Relaxed surfaces of GdInO3 (Pnma)

Miller indices refer to the conventional cell with roughly a = 5.8 Å, b = 8.1 Å, c = 5.6 Å. A slab's termination, or an adsorbate's site, needn't be the most stable one. Unless it was free, the lattice is the bulk crystal's, which may come from another functional.

A (121) slab (16 Gd, 16 In and 48 O atoms), relaxed in r2SCAN with the first 30 atoms held:
80
Lattice="8.0671 0 0 -0.4532 11.4415 0 0 0 26.3972" pbc="T T F"
Gd 6.2 0.318 11.525
Gd 2.003 0.196 11.648
O 6.061 7.91 11.709
In 0.227 2.937 11.768
In 4.26 2.937 11.768
In 0 8.657 11.768
In 4.034 8.657 11.768
O 2.006 9.404 11.828
Gd 6.517 5.677 11.889
Gd 2.32 5.555 12.012
O 2.254 3.002 12.515
O 4.514 4.942 12.631
O 7.923 1.101 12.807
O 0.597 6.845 12.784
O 4.817 10.31 12.987
O 7.51 4.169 13.411
O 4.857 1.937 13.59
O 3.663 7.635 13.613
O -0.254 9.538 13.766
O 2.459 0.036 13.882
Gd 1.94 8.924 14.385
Gd 5.81 8.803 14.508
In 0.453 0.102 14.629
In 4.487 0.102 14.629
O 2.254 5.075 14.57
In 0.227 5.822 14.629
In 4.26 5.822 14.629
Gd 2.71 2.842 14.75
O 6.266 6.569 14.688
Gd 6.58 2.72 14.872
O 7.079 9.904 7.795
O 3.93 2.112 7.982
O 7.877 3.73 8.109
O 4.151 7.797 8.085
O 2.102 5.43 8.186
Gd 2.066 3.172 8.648
In 4.229 0.287 8.945
Gd 5.916 3.092 8.869
In 0.13 5.663 8.914
O 1.874 10.814 8.913
In -0.246 11.42 8.888
In 3.97 5.942 8.998
Gd 6.085 8.556 9.032
Gd 2.312 8.635 9.077
O 6.305 0.878 9.162
O 6.058 5.707 9.435
O 0.245 7.696 9.595
O 1.018 1.679 10.047
O 3.684 4.057 10.003
O 4.402 9.848 9.957
O 3.15 7.084 10.624
O 0.546 4.807 10.819
O 7.521 10.462 10.796
O 3.992 0.98 10.965
O 6.273 2.951 11.068
O 6.507 0.087 15.329
O 0.721 2.058 15.432
O 4.806 4.018 15.601
O 3.714 9.672 15.579
O 1.11 7.396 15.774
O 3.695 1.359 16.351
O -0.142 4.632 16.44
O 0.576 10.422 16.394
O 4.015 6.784 16.802
O 6.269 8.773 16.962
O 6.476 2.16 17.235
Gd 1.948 5.845 17.32
Gd 6.242 5.923 17.365
In 0.29 8.538 17.399
In 0.484 2.751 17.452
In 4.506 3.06 17.509
O 2.386 3.665 17.484
In 4.13 8.817 17.483
Gd 6.411 11.387 17.529
Gd 2.194 11.307 17.749
O 2.158 9.049 18.211
O 0.109 6.682 18.312
O 4.45 10.749 18.288
O 0.784 0.926 18.415
O 5.248 4.575 18.603

A (100) slab (8 Gd, 8 In and 24 O atoms), relaxed in r2SCAN:
40
Lattice="5.5418 0 0 0 8.1262 0 0 0 26.4241" pbc="T T F"
O 1.946 4.226 8.002
O 1.946 7.963 8.002
O 4.804 6.095 8.393
Gd 2.624 2.032 8.614
In 0.062 4.202 8.89
In 0.062 7.988 8.89
O 0.488 2.032 9.042
Gd 2.697 6.095 9.016
O 3.88 0.59 9.934
O 3.88 3.473 9.934
O 0.97 4.613 10.742
O 0.97 7.576 10.742
Gd 5.368 2.032 11.342
O 3.538 6.095 11.3
In 2.777 4.109 11.717
In 2.777 8.08 11.717
O 2.037 2.032 11.955
Gd 0.099 6.095 12.215
O 4.473 0.569 12.877
O 4.473 3.494 12.877
O 1.702 4.633 13.547
O 1.702 7.557 13.547
Gd 2.87 2.032 14.209
O 4.808 6.095 14.469
In 0.006 0.046 14.707
In 0.006 4.017 14.707
O 0.767 2.032 15.124
Gd 2.597 6.095 15.082
O 3.741 0.55 15.682
O 3.741 3.513 15.682
O 1.109 4.653 16.49
O 1.109 7.536 16.49
Gd 5.468 2.032 17.408
O 3.259 6.095 17.382
In 2.833 0.139 17.534
In 2.833 3.924 17.534
Gd 5.395 6.095 17.81
O 2.033 2.032 18.031
O 4.717 0.163 18.422
O 4.717 3.9 18.422

A (001) slab (8 Gd, 8 In and 24 O atoms), relaxed in r2SCAN:
40
Lattice="5.8623 0 0 0 8.1262 0 0 0 27.7243" pbc="T T F"
O 4.935 0.082 8.897
O 4.935 3.981 8.897
O 2.387 6.095 8.852
Gd 0.195 6.095 9.318
Gd 0.024 2.032 9.562
O 2.326 2.032 9.729
In 2.997 4.144 9.673
In 2.997 8.045 9.673
O 1.089 4.615 10.792
O 1.089 7.575 10.792
O 5.302 2.032 11.642
O 3.714 4.432 11.623
O 3.714 7.757 11.623
In 5.656 4.088 12.431
Gd 2.36 6.095 12.369
In 5.656 8.101 12.431
Gd 3.13 2.032 12.655
O 0.154 6.095 13.198
O 1.525 0.651 13.573
O 1.525 3.412 13.573
O 4.456 0.651 14.15
O 4.456 3.412 14.15
O 3.085 6.095 14.526
Gd 0.199 2.032 15.068
In 2.725 4.088 15.293
In 2.725 8.101 15.293
Gd 5.291 6.095 15.356
O 2.372 2.032 16.081
O 0.783 4.432 16.1
O 0.783 7.757 16.1
O 4.02 4.615 16.931
O 4.02 7.574 16.931
O 5.257 2.032 17.995
In 0.066 4.144 18.051
In 0.066 8.045 18.051
Gd 2.956 2.032 18.162
Gd 3.127 6.095 18.406
O 2.004 0.082 18.826
O 2.004 3.981 18.826
O 5.319 6.095 18.871

A (110) slab (12 Gd, 12 In and 36 O atoms), relaxed in r2SCAN:
60
Lattice="5.5418 0 0 0 10.0201 0 0 0 30.249" pbc="T T F"
O 3.468 0.397 8.109
Gd 2.645 8.366 8.074
O 0.525 8.627 8.311
O 2.007 6.219 8.628
In 2.788 1.82 9.308
In 0.104 6.775 9.326
O 3.831 7.958 9.876
O 4.812 5.018 10.005
Gd 5.344 9.861 10.136
O 1.953 3.33 10.36
O 4.522 1.932 10.494
Gd 2.746 5.473 10.593
O 1.95 0.353 10.667
O 0.95 7.578 11.096
In 0.061 3.537 11.369
In 2.73 8.564 11.707
O 4.434 9.704 12.217
O 3.524 6.698 12.448
Gd 2.944 1.736 12.467
O 1.051 5.052 12.626
O 3.91 3.771 12.757
O 0.787 2.11 12.985
Gd 0.095 7.087 13.167
O 1.7 9.074 13.477
In 2.777 5.25 13.875
In 0.029 0.269 13.957
O 3.881 1.455 14.51
Gd 5.431 3.457 14.688
O 4.802 8.446 14.903
O 4.553 5.556 15.079
O 1.782 6.718 15.17
O 2.031 3.828 15.346
Gd 2.66 8.817 15.561
O 1.11 0.798 15.739
In 2.8 1.984 16.292
In 0.006 7.024 16.374
O 4.471 3.2 16.772
Gd 2.866 5.186 17.082
O 3.558 0.143 17.264
O 1.139 8.503 17.492
O 3.822 7.222 17.623
Gd 0.173 0.517 17.782
O 0.754 5.575 17.801
O 1.663 2.57 18.032
In 5.501 3.71 18.542
In 2.831 8.736 18.879
O 3.721 4.696 19.153
O 4.72 1.901 19.582
Gd 5.517 6.801 19.656
O 1.751 0.321 19.755
O 4.724 8.944 19.888
Gd 2.573 2.413 20.113
O 2.041 7.256 20.244
O 1.06 4.315 20.372
In 0.018 0.433 20.941
In 2.875 5.498 20.923
O 4.778 6.054 21.621
O 3.296 3.647 21.938
O 0.697 1.857 22.14
Gd 5.416 3.908 22.175
